Relaxed crystal structures

NaFeSnO4 (Pmc21), relaxed in r2SCAN+U:
{"group": "Pmc2_1", "cell": {"a": 3.079, "b": 10.98, "c": 9.336}, "sites": [["Na", "2a", 0, 0.103, 0], ["Na", "2b", 0.5, 0.404, 0.4848], ["Fe", "2a", 0, 0.1337, 0.6786], ["Fe", "2a", 0, 0.3563, 0.1623], ["Sn", "2b", 0.5, 0.1476, 0.3288], ["Sn", "2b", 0.5, 0.3612, 0.8056], ["O", "2a", 0, 0.0342, 0.2686], ["O", "2a", 0, 0.2714, 0.3635], ["O", "2a", 0, 0.3212, 0.6628], ["O", "2a", 0, 0.404, 0.9484], ["O", "2b", 0.5, 0.0929, 0.5403], ["O", "2b", 0.5, 0.1744, 0.8191], ["O", "2b", 0.5, 0.2348, 0.13], ["O", "2b", 0.5, 0.4657, 0.2205]]}

NaFeSnO4 (Pnma), relaxed in r2SCAN+U:
{"group": "Pnma", "cell": {"a": 9.365, "b": 3.086, "c": 11.012}, "sites": [["Na", "4c", 0.7635, 0.25, 0.6429], ["Fe", "4c", 0.426, 0.25, 0.0993], ["Sn", "4c", 0.4333, 0.25, 0.6192], ["O", "4c", 0.2058, 0.25, 0.1548], ["O", "4c", 0.1158, 0.25, 0.4867], ["O", "4c", 0.5206, 0.25, 0.7866], ["O", "4c", 0.4205, 0.25, 0.4283]]}

NaFeSnO4 (P21/c), relaxed in r2SCAN+U:
{"group": "P2_1/c", "cell": {"a": 6.145, "b": 10.978, "c": 9.337, "beta": 89.96}, "sites": [["Na", "4e", 0.1189, 0.6511, 0.7572], ["Na", "4e", 0.633, 0.6496, 0.7575], ["Fe", "4e", 0.1187, 0.1031, 0.4165], ["Sn", "4e", 0.628, 0.1059, 0.4176], ["Fe", "4e", 0.1176, 0.614, 0.439], ["Sn", "4e", 0.6281, 0.613, 0.4336], ["O", "4e", 0.1215, 0.1536, 0.2057], ["O", "4e", 0.6257, 0.1585, 0.2038], ["O", "4e", 0.1243, 0.4819, 0.115], ["O", "4e", 0.6248, 0.4819, 0.1188], ["O", "4e", 0.1196, 0.7823, 0.5248], ["O", "4e", 0.6294, 0.7858, 0.5225], ["O", "4e", 0.1258, 0.4292, 0.4231], ["O", "4e", 0.6237, 0.424, 0.4214]]}
